Relaxed structures from a DFT study of the gas-phase reaction Al(CH3CH(CH3)O)(CH3)2 + Si(OCH3)(OSiH3)3 → Al(OSi(OSiH3)3)(CH3CH(CH3)O)(CH3) + C2H6; second reactant: a molecular model of a methoxy group, surface modeled: silica

They can include metastable forms and fragments. Learned potentials proposed many of the starting structures.

A free molecule (1 Al, 4 C, 19 H, 5 O and 4 Si atoms, singlet), relaxed in ωB97X-D3(BJ):
33
pbc="F F F"
Al 0.001 -0.715 1.303
C 0.569 -1.54 2.958
H 1.478 -1.071 3.367
H 0.793 -2.609 2.802
H -0.22 -1.482 3.725
C 3.03 0.883 0.867
H 2.895 0.5 1.893
H 2.572 1.881 0.805
H 4.111 0.988 0.684
C 2.393 -0.064 -0.146
H 2.556 0.35 -1.159
C 3.002 -1.462 -0.094
H 2.879 -1.899 0.912
H 2.505 -2.12 -0.823
H 4.078 -1.437 -0.324
O 0.991 -0.132 0.041
O -1.608 -0.841 0.719
Si -2.199 0.108 -0.437
O -3.808 -0.019 -0.537
Si -4.876 -0.235 -1.766
H -4.707 -1.58 -2.372
H -4.682 0.8 -2.813
H -6.242 -0.116 -1.201
O -1.814 1.661 -0.043
Si -0.834 2.303 1.079
H -0.327 1.221 2.011
H -1.58 3.238 1.953
H 0.346 2.963 0.486
O -1.588 -0.211 -1.907
Si -0.225 0.091 -2.772
H 0.729 -1.04 -2.68
H -0.644 0.233 -4.191
H 0.425 1.353 -2.341
